Relaxed surfaces of Sc2TiO5 (P21/c)

Miller indices refer to the conventional cell with roughly a = 5.4 Å, b = 10.3 Å, c = 7.6 Å, beta = 110.6°. A slab's termination, or an adsorbate's site, needn't be the most stable one. Unless it was free, the lattice is the bulk crystal's, which may come from another functional.

A (001) slab (40 O, 16 Sc and 8 Ti atoms), relaxed in r2SCAN:
64
Lattice="5.4172 0 0 0 10.3 0 0 0 28.0759" pbc="T T F"
O 0.754 0.595 7.558
O 0.654 4.404 7.67
O 1.431 7.832 7.915
Sc 1.611 2.504 8.034
Sc 2.103 5.824 8.24
Ti 2.036 9.642 8.324
O 3.16 3.896 8.373
O 2.985 1.115 8.452
O 4.029 6.228 8.715
O 3.816 9.071 8.794
Ti 4.748 4.5 9.029
Sc 4.757 0.604 9.089
Sc 5.262 7.727 9.323
O 0.239 2.552 9.476
O 0.982 9.581 9.8
O 0.989 5.907 9.861
O 4.538 4.439 10.989
O 4.574 0.713 11.229
O 5.273 7.719 11.417
Sc 0.203 2.605 11.534
Ti 0.769 5.807 11.778
Sc 0.753 9.661 11.848
O 1.712 1.27 12.092
O 1.49 4.084 12.069
O 2.361 6.418 12.416
O 2.604 9.234 12.441
Ti 3.313 0.666 12.695
Sc 3.34 4.52 12.69
O 4.21 2.597 13.045
Sc 3.878 7.737 12.953
O 4.945 5.862 13.266
O 4.976 9.548 13.478
O 3.161 0.752 14.598
O 3.192 4.438 14.81
O 3.926 7.703 15.031
Sc 4.259 2.563 15.122
Sc 4.797 5.78 15.385
Ti 4.824 9.634 15.381
O 0.116 1.066 15.635
O 0.359 3.882 15.659
O 1.23 6.216 16.007
O 1.007 9.03 15.984
Sc 1.966 0.639 16.228
Ti 1.951 4.493 16.298
Sc 2.516 7.695 16.542
O 2.864 2.581 16.659
O 3.563 9.587 16.847
O 3.599 5.861 17.087
O 1.73 4.393 18.215
O 1.737 0.719 18.276
O 2.48 7.748 18.6
Sc 2.875 2.573 18.753
Ti 3.389 5.8 19.047
Sc 3.38 9.696 18.987
O 4.321 1.229 19.282
O 4.108 4.072 19.36
O 5.152 9.185 19.623
O 4.976 6.404 19.703
Ti 0.684 0.658 19.752
Sc 0.617 4.476 19.836
Sc 1.109 7.796 20.042
O 1.289 2.468 20.161
O 2.066 5.896 20.406
O 1.966 9.705 20.518

A (10-2) slab (60 O, 24 Sc and 12 Ti atoms), relaxed in r2SCAN:
96
Lattice="10.3 0 0 0 10.8477 0 0 0 24.3842" pbc="T T F"
O 5.919 1.254 7.505
O 9.531 6.678 7.505
O 9.659 1.461 7.637
O 5.791 6.885 7.637
O 2.474 0.616 7.851
O 2.676 6.04 7.851
Sc 7.772 0.436 7.973
Sc 7.678 5.86 7.973
O 6.189 4.461 8.108
O 9.262 9.885 8.108
Sc 0.631 5.369 8.199
Sc 4.519 10.793 8.199
Ti 4.439 5.389 8.286
Ti 0.711 10.813 8.286
O 8.994 4.307 8.476
O 6.456 9.731 8.476
O 1.069 3.463 8.779
O 3.908 3.656 8.751
O 4.081 8.887 8.779
O 1.242 9.08 8.751
Sc 5.795 2.707 8.962
Ti 9.649 2.716 9.024
Ti 5.801 8.14 9.024
Sc 9.655 8.131 8.962
Sc 2.57 2.188 9.285
Sc 2.58 7.612 9.285
O 7.745 1.804 9.435
O 7.705 7.228 9.435
O 0.735 0.956 9.782
O 4.412 1.163 9.77
O 4.415 6.38 9.782
O 0.738 6.587 9.77
O 9.591 2.819 11.011
O 5.859 8.242 11.011
O 5.881 3.019 11.107
O 9.569 8.443 11.107
O 2.577 2.184 11.372
O 2.573 7.608 11.372
Sc 7.699 1.845 11.495
Sc 7.751 7.269 11.495
Ti 4.481 1.297 11.75
Ti 0.669 6.721 11.75
Sc 0.632 1.298 11.806
Sc 4.518 6.722 11.806
O 6.209 0.541 11.904
O 9.241 5.965 11.904
O 9.026 0.349 12.103
O 6.424 5.773 12.103
O 1.274 5.092 12.281
O 3.876 10.516 12.281
O 4.091 4.901 12.48
O 1.059 10.325 12.48
Ti 5.819 4.144 12.634
Sc 9.668 4.144 12.578
Sc 5.782 9.567 12.578
Ti 9.631 9.568 12.634
Sc 2.601 3.596 12.889
Sc 2.549 9.02 12.889
O 7.723 3.257 13.012
O 7.727 8.681 13.012
O 4.419 2.422 13.277
O 0.731 7.846 13.277
O 0.709 2.623 13.373
O 4.441 8.047 13.373
O 5.888 4.279 14.615
O 9.565 4.486 14.602
O 9.562 9.703 14.615
O 5.885 9.91 14.602
O 2.555 3.638 14.949
O 2.595 9.061 14.949
Sc 7.73 3.253 15.1
Sc 7.72 8.677 15.1
Ti 0.651 2.725 15.36
Sc 4.505 2.735 15.422
Ti 4.499 8.149 15.36
Sc 0.645 8.159 15.422
O 6.392 1.785 15.634
O 9.231 1.979 15.605
O 9.058 7.209 15.634
O 6.219 7.403 15.605
O 1.306 1.134 15.908
O 3.844 6.558 15.908
Ti 5.861 0.052 16.099
Ti 9.589 5.476 16.099
Sc 9.669 0.073 16.186
Sc 5.781 5.497 16.186
O 4.111 0.98 16.276
O 1.039 6.404 16.276
Sc 2.528 5.005 16.411
Sc 2.622 10.429 16.411
O 7.826 4.825 16.533
O 7.624 10.249 16.533
O 0.641 3.981 16.748
O 4.509 9.404 16.748
O 4.381 4.188 16.879
O 0.769 9.612 16.879

A (10-4) slab (120 O, 48 Sc and 24 Ti atoms), relaxed in r2SCAN:
192
Lattice="10.3 0 0 0 20.2822 0 0 0 24.65" pbc="T T F"
O 9.26 8.138 7.146
O 6.19 18.279 7.146
O 4.099 7.09 7.198
O 1.051 17.231 7.198
O 9.501 0.352 7.429
O 5.949 10.493 7.429
O 4.521 4.657 7.521
O 7.594 5.428 7.528
O 2.44 9.769 7.525
O 0.629 14.798 7.521
O 7.856 15.569 7.528
O 2.71 19.91 7.525
O 0.779 4.646 7.583
Sc 2.657 5.697 7.601
Sc 9.652 6.224 7.581
O 1.246 7.23 7.595
Sc 4.553 8.997 7.595
Sc 7.741 9.476 7.627
O 4.371 14.787 7.583
Sc 2.493 15.838 7.601
Sc 5.798 16.365 7.581
O 3.904 17.371 7.595
Sc 0.597 19.138 7.595
Sc 7.709 19.618 7.627
O 5.814 0.448 7.667
Ti 5.819 6.127 7.712
O 6.392 7.929 7.734
Ti 0.706 9.005 7.703
O 9.636 10.589 7.667
Ti 9.631 16.268 7.712
O 9.058 18.07 7.734
Ti 4.444 19.146 7.703
Sc 9.656 1.155 9.315
O 1.273 2.158 9.282
O 9.241 3.144 9.293
Ti 0.671 3.887 9.312
Sc 5.794 11.296 9.315
O 3.877 12.299 9.282
O 6.209 13.285 9.293
Ti 4.479 14.028 9.312
Sc 2.595 0.547 9.409
Ti 5.82 1.168 9.383
O 6.424 2.901 9.409
Sc 4.524 3.895 9.407
Sc 7.743 4.517 9.42
O 2.622 4.902 9.44
Sc 2.555 10.688 9.409
Ti 9.63 11.309 9.383
O 9.026 13.042 9.409
Sc 0.626 14.036 9.407
Sc 7.707 14.658 9.42
O 2.528 15.043 9.44
O 7.723 0.18 9.456
O 4.089 1.921 9.461
O 5.849 5.662 9.482
O 9.508 5.788 9.506
O 0.733 9.381 9.46
O 4.412 9.587 9.517
O 7.727 10.321 9.456
O 1.061 12.062 9.461
O 9.601 15.803 9.482
O 5.942 15.93 9.506
O 4.417 19.522 9.46
O 0.738 19.728 9.517
O 0.723 4.43 11.198
O 4.427 14.571 11.198
O 5.87 0.525 11.259
O 9.58 10.666 11.259
O 9.585 0.659 11.414
O 7.715 5.275 11.373
Sc 2.552 5.646 11.362
Ti 9.628 6.257 11.378
O 1.058 7.015 11.441
O 3.878 7.26 11.373
O 9.025 7.969 11.448
O 6.211 8.197 11.366
Ti 4.49 8.978 11.409
Sc 7.692 9.578 11.379
O 2.583 9.936 11.367
O 5.865 10.8 11.414
O 7.735 15.417 11.373
Sc 2.598 15.787 11.362
Ti 5.822 16.398 11.378
O 4.092 17.156 11.441
O 1.272 17.401 11.373
O 6.425 18.11 11.448
O 9.239 18.338 11.366
Ti 0.66 19.119 11.409
Sc 7.758 19.719 11.379
O 2.567 20.077 11.367
O 4.43 4.54 11.455
Sc 5.776 6.254 11.481
Sc 0.633 8.958 11.461
O 0.72 14.681 11.455
Sc 9.674 16.395 11.481
Sc 4.517 19.099 11.461
Sc 5.783 1.198 13.189
Ti 9.64 1.178 13.241
O 3.875 2.186 13.202
O 6.208 3.14 13.209
Sc 0.626 3.902 13.169
O 9.58 5.615 13.195
O 4.435 9.497 13.236
Ti 5.81 11.319 13.241
Sc 9.667 11.339 13.189
O 1.275 12.327 13.202
O 9.242 13.281 13.209
Sc 4.524 14.043 13.169
O 5.87 15.756 13.195
O 0.715 19.638 13.236
O 7.733 0.219 13.283
Sc 2.542 0.578 13.271
O 1.061 1.958 13.284
O 9.028 2.896 13.277
Ti 4.478 3.898 13.272
Sc 7.702 4.509 13.288
O 2.565 4.88 13.277
O 7.717 10.36 13.283
Sc 2.608 10.719 13.271
O 4.089 12.099 13.284
O 6.422 13.037 13.277
Ti 0.672 14.039 13.272
Sc 7.748 14.65 13.288
O 2.585 15.021 13.277
O 0.72 9.631 13.391
O 4.43 19.772 13.391
O 5.873 5.725 13.452
O 9.577 15.867 13.452
O 9.562 0.568 15.133
O 4.358 4.367 15.144
O 5.888 10.709 15.133
O 0.792 14.508 15.144
O 5.883 0.774 15.19
O 0.699 4.494 15.168
O 7.772 5.253 15.211
Sc 2.593 5.638 15.23
Sc 9.674 6.26 15.243
O 1.274 7.254 15.241
O 9.239 8.235 15.189
Sc 7.745 9.608 15.241
O 2.573 9.975 15.194
O 9.567 10.915 15.19
O 4.451 14.635 15.168
O 7.678 15.394 15.211
Sc 2.557 15.779 15.23
Sc 5.776 16.402 15.243
O 3.876 17.395 15.241
O 6.211 18.376 15.189
Sc 7.705 19.749 15.241
O 2.577 20.116 15.194
Ti 5.821 6.268 15.338
Ti 0.67 8.988 15.267
Sc 4.506 9 15.335
Ti 9.629 16.409 15.338
Sc 0.644 19.141 15.335
Ti 4.48 19.129 15.267
O 4.091 7.011 15.357
O 6.423 7.997 15.368
O 1.059 17.152 15.357
O 9.027 18.138 15.368
Ti 5.856 1.15 16.947
O 1.242 2.226 16.916
Ti 0.669 4.029 16.938
Ti 9.594 11.291 16.947
O 3.908 12.367 16.916
Ti 4.481 14.17 16.938
Sc 2.591 0.679 17.023
Sc 7.807 4.458 17.049
O 0.664 9.707 16.983
Sc 2.559 10.82 17.023
Sc 7.643 14.6 17.049
O 4.486 19.848 16.983
O 7.59 0.387 17.125
Sc 9.703 1.158 17.055
O 6.396 2.926 17.055
Sc 4.502 3.932 17.069
O 2.444 4.727 17.122
O 5.929 5.509 17.067
O 9.671 5.498 17.129
O 7.86 10.528 17.125
Sc 5.747 11.299 17.055
O 9.054 13.067 17.055
Sc 0.648 14.073 17.069
O 2.706 14.869 17.122
O 5.779 15.639 17.129
O 9.521 15.65 17.067
O 4.351 9.804 17.221
O 0.799 19.945 17.221
O 4.11 2.017 17.504
O 9.249 3.065 17.452
O 1.04 12.158 17.504
O 6.201 13.206 17.452

A (120) slab (60 O, 24 Sc and 12 Ti atoms), relaxed in r2SCAN:
96
Lattice="7.6642 0 0 3.8132 14.4545 0 0 0 25.9823" pbc="T T F"
O 4.913 12.989 7.313
O 8.465 12.992 7.302
Sc 10.513 12.852 7.832
Ti 6.69 12.8 7.877
O 8.61 5.052 8.196
O 4.775 4.673 8.282
O 2.768 7.29 8.462
O 6.781 7.274 8.477
O 6.694 11.18 8.723
Sc 4.766 6.599 8.852
Ti 8.613 6.652 8.893
O 10.511 11.224 8.9
Sc 2.854 9.205 9.191
Sc 6.695 9.203 9.156
O 0.937 1.84 9.362
O 4.782 1.865 9.39
O 6.7 13.706 9.496
O 4.776 8.729 9.63
O 8.604 8.813 9.662
O 10.498 13.653 9.71
Ti 4.775 3.83 9.81
Sc 8.608 3.897 9.828
Sc 2.847 1.313 9.856
Sc 6.702 1.363 9.885
O 2.92 3.429 10.316
O 6.628 3.49 10.301
O 4.726 5.694 10.578
O 8.642 5.948 10.575
Sc 6.684 12.075 10.74
Ti 10.532 12.076 10.719
O 6.608 9.898 11.128
O 2.94 9.84 11.167
O 8.694 11.69 11.219
O 4.681 11.769 11.151
Ti 4.778 9.47 11.6
Sc 8.604 9.544 11.614
O 2.816 1.122 11.85
O 6.743 1.395 11.842
O 8.533 3.702 12.105
O 4.863 3.626 12.24
Sc 2.856 3.192 12.432
Ti 6.699 3.205 12.449
O 4.8 7.831 12.375
Sc 4.777 5.73 12.586
Sc 8.617 5.774 12.62
O 8.587 7.828 12.664
O 10.524 12.79 12.707
O 6.684 12.754 12.767
O 6.7 5.258 13.215
O 2.86 5.221 13.275
O 4.797 10.184 13.318
Sc 4.767 12.238 13.363
Sc 8.607 12.282 13.396
Ti 2.872 0.353 13.533
Sc 6.714 0.365 13.551
O 8.584 10.181 13.608
O 8.521 14.386 13.742
O 4.852 14.31 13.877
O 2.827 2.162 14.14
O 6.755 2.435 14.133
Sc 4.78 8.468 14.368
Ti 8.607 8.542 14.382
O 8.704 6.243 14.831
O 4.69 6.322 14.764
O 2.78 8.172 14.815
O 6.776 8.114 14.854
Sc 6.7 5.937 15.243
Ti 2.852 5.936 15.264
O 4.742 12.064 15.408
O 8.658 12.318 15.404
O 2.943 0.068 15.682
O 6.651 0.129 15.667
Sc 2.868 2.194 16.098
Sc 6.723 2.244 16.126
Sc 4.776 14.115 16.155
Ti 8.609 14.182 16.172
O 2.886 4.359 16.272
O 4.78 9.199 16.32
O 8.608 9.283 16.352
O 6.684 4.305 16.487
O 0.97 1.717 16.621
O 4.789 1.693 16.592
Sc 2.866 8.807 16.791
Sc 6.689 8.809 16.827
O 2.873 6.788 17.082
Ti 4.771 11.359 17.089
Sc 8.618 11.413 17.13
O 6.69 6.832 17.259
O 2.952 10.721 17.521
O 6.603 10.738 17.506
O 8.609 13.339 17.7
O 4.774 12.96 17.787
Ti 6.695 5.212 18.106
Sc 2.871 5.16 18.15
O 4.919 5.019 18.68
O 8.471 5.023 18.669
